Relaxed structures from a DFT study of atomic H adsorbed on Ge(111), with one H on each top Ge atom

They can include metastable forms and reference structures, such as a clean host or a free molecule. Learned potentials proposed many of the starting structures, and made any amorphous part.

A slab (Ge54H19, net moment 1 μB), relaxed in r2SCAN+rVV10 with the first 27 atoms held:
73
Lattice="11.9997 0 0 -5.9999 10.3921 0 0 0 27" pbc="T T F"
H 0 0 5
H 4 0 5
H 8 0 5
H -2 3.464 5
H 2 3.464 5
H 6 3.464 5
H -4 6.928 5
H 0 6.928 5
H 4 6.928 5
Ge 0 0 6.541
Ge 4 0 6.541
Ge 8 0 6.541
Ge -2 3.464 6.541
Ge 2 3.464 6.541
Ge 6 3.464 6.541
Ge -4 6.928 6.541
Ge 0 6.928 6.541
Ge 4 6.928 6.541
Ge 0 2.309 7.358
Ge 4 2.309 7.358
Ge 8 2.309 7.358
Ge -2 5.773 7.358
Ge 2 5.773 7.358
Ge 6 5.773 7.358
Ge -4 9.237 7.358
Ge 0 9.237 7.358
Ge 4 9.237 7.358
Ge -0.014 2.297 9.807
Ge 4.018 2.298 9.808
Ge 8.002 2.313 9.803
Ge 2.001 5.747 9.773
Ge -2.002 5.778 9.794
Ge 6.006 5.778 9.794
Ge -3.998 9.242 9.795
Ge 0 9.234 9.79
Ge 4.003 9.234 9.79
Ge 6.027 1.138 10.65
Ge 9.979 1.138 10.649
Ge 2.004 1.159 10.614
Ge 0 4.619 10.598
Ge 4.005 4.62 10.598
Ge 8.003 4.623 10.622
Ge -1.999 8.087 10.615
Ge 2.002 8.065 10.557
Ge 6.004 8.087 10.616
Ge 0.025 4.666 13.027
Ge 3.987 4.665 13.027
Ge 2.004 8.095 12.965
Ge 2.007 1.176 13.053
Ge 5.994 1.174 13.106
Ge 10.02 1.179 13.104
Ge 8.003 4.621 13.063
Ge -2.001 8.094 13.056
Ge 6.008 8.096 13.057
Ge -1.952 3.514 13.822
Ge 2.006 3.495 13.823
Ge 5.962 3.51 13.821
Ge -3.996 6.933 13.839
Ge 0.028 6.976 13.815
Ge 3.981 6.976 13.813
Ge 0.021 0.01 13.854
Ge 3.993 0.007 13.854
Ge 8.008 0.61 14.371
H 2.015 9.713 15.204
H 8.008 1.736 15.438
H -1.931 3.531 15.363
H 2.008 3.5 15.364
H 5.943 3.53 15.362
H -3.993 6.936 15.381
H 0.054 6.961 15.356
H 3.957 6.96 15.354
H -5.959 10.39 15.396
H -2.025 10.386 15.396

A slab (Ge54H19, net moment 1 μB), relaxed in r2SCAN+rVV10 with the first 27 atoms held:
73
Lattice="11.9997 0 0 -5.9999 10.3921 0 0 0 27" pbc="T T F"
H 0 0 5
H 4 0 5
H 8 0 5
H -2 3.464 5
H 2 3.464 5
H 6 3.464 5
H -4 6.928 5
H 0 6.928 5
H 4 6.928 5
Ge 0 0 6.541
Ge 4 0 6.541
Ge 8 0 6.541
Ge -2 3.464 6.541
Ge 2 3.464 6.541
Ge 6 3.464 6.541
Ge -4 6.928 6.541
Ge 0 6.928 6.541
Ge 4 6.928 6.541
Ge 0 2.309 7.358
Ge 4 2.309 7.358
Ge 8 2.309 7.358
Ge -2 5.773 7.358
Ge 2 5.773 7.358
Ge 6 5.773 7.358
Ge -4 9.237 7.358
Ge 0 9.237 7.358
Ge 4 9.237 7.358
Ge 0 2.309 9.801
Ge 4.004 2.309 9.802
Ge 8.002 2.309 9.795
Ge -2 5.771 9.795
Ge 2.002 5.76 9.785
Ge 6.004 5.771 9.795
Ge -3.998 9.233 9.802
Ge -0.008 9.242 9.786
Ge 4.012 9.241 9.785
Ge 2.003 8.081 10.529
Ge 6.009 1.148 10.617
Ge 9.998 1.148 10.614
Ge 2.004 1.152 10.614
Ge 0.004 4.623 10.614
Ge 4.003 4.623 10.616
Ge 8.004 4.616 10.619
Ge -1.99 8.078 10.616
Ge 5.997 8.077 10.616
H 2.006 8.079 12.103
Ge 6.008 1.135 13.056
Ge 10 1.134 13.052
Ge 2.004 1.152 13.052
Ge 0.018 4.629 13.052
Ge 3.993 4.627 13.056
Ge 8.006 4.615 13.059
Ge -1.979 8.085 13.056
Ge 5.989 8.084 13.056
Ge -1.983 3.454 13.82
Ge 2.005 3.457 13.838
Ge 5.999 3.455 13.823
Ge -3.993 6.933 13.823
Ge -5.992 10.39 13.838
Ge -1.998 10.391 13.839
Ge 8.006 0.114 14.048
Ge -0.096 6.865 14.047
Ge 4.111 6.863 14.048
Ge 2.006 8.079 14.406
H -1.976 3.45 15.362
H 2.006 3.458 15.379
H 5.996 3.451 15.364
H -3.99 6.938 15.364
H -5.992 10.389 15.379
H -1.995 10.389 15.38
H 8.012 0.684 15.486
H -0.587 6.575 15.485
H 4.605 6.579 15.487

A slab (Ge54H19, net moment 1 μB), relaxed in r2SCAN+rVV10 with the first 27 atoms held:
73
Lattice="11.9997 0 0 -5.9999 10.3921 0 0 0 27" pbc="T T F"
H 0 0 5
H 4 0 5
H 8 0 5
H -2 3.464 5
H 2 3.464 5
H 6 3.464 5
H -4 6.928 5
H 0 6.928 5
H 4 6.928 5
Ge 0 0 6.541
Ge 4 0 6.541
Ge 8 0 6.541
Ge -2 3.464 6.541
Ge 2 3.464 6.541
Ge 6 3.464 6.541
Ge -4 6.928 6.541
Ge 0 6.928 6.541
Ge 4 6.928 6.541
Ge 0 2.309 7.358
Ge 4 2.309 7.358
Ge 8 2.309 7.358
Ge -2 5.773 7.358
Ge 2 5.773 7.358
Ge 6 5.773 7.358
Ge -4 9.237 7.358
Ge 0 9.237 7.358
Ge 4 9.237 7.358
Ge 0.002 2.308 9.797
Ge 4.002 2.307 9.794
Ge 8.002 2.308 9.797
Ge -1.998 5.772 9.797
Ge 2.005 5.773 9.793
Ge 5.999 5.773 9.793
Ge -3.997 9.236 9.794
Ge 0.002 9.236 9.794
Ge 4.002 9.232 9.793
Ge 2.004 1.152 10.613
Ge 6.003 1.152 10.613
Ge 10.004 1.153 10.609
Ge 0.003 4.616 10.612
Ge 4.003 4.616 10.61
Ge 8.004 4.616 10.613
Ge -1.996 8.081 10.613
Ge 2.004 8.08 10.609
Ge 6.004 8.081 10.609
Ge 4.005 4.615 13.048
Ge 2.005 8.079 13.047
Ge 6.005 8.079 13.046
Ge 2.005 1.151 13.052
Ge 6.006 1.151 13.052
Ge 10.005 1.154 13.062
Ge 0 4.613 13.066
Ge 8.009 4.614 13.066
Ge -1.995 8.079 13.053
Ge 2.009 3.46 13.834
Ge 6.004 3.46 13.834
Ge -3.996 6.927 13.834
Ge 0.008 6.926 13.835
Ge 4.006 6.924 13.829
Ge -5.993 10.385 13.832
Ge -1.993 10.388 13.833
Ge 2.006 10.385 13.832
Ge -1.994 3.457 13.86
H 2.021 3.458 15.375
H 5.996 3.458 15.376
H -4.003 6.938 15.375
H 0.02 6.937 15.375
H 4.009 6.924 15.371
H -5.986 10.375 15.374
H -1.991 10.387 15.375
H 2.004 10.376 15.374
H -2.011 4.838 16.799
H -2.015 5.292 17.389
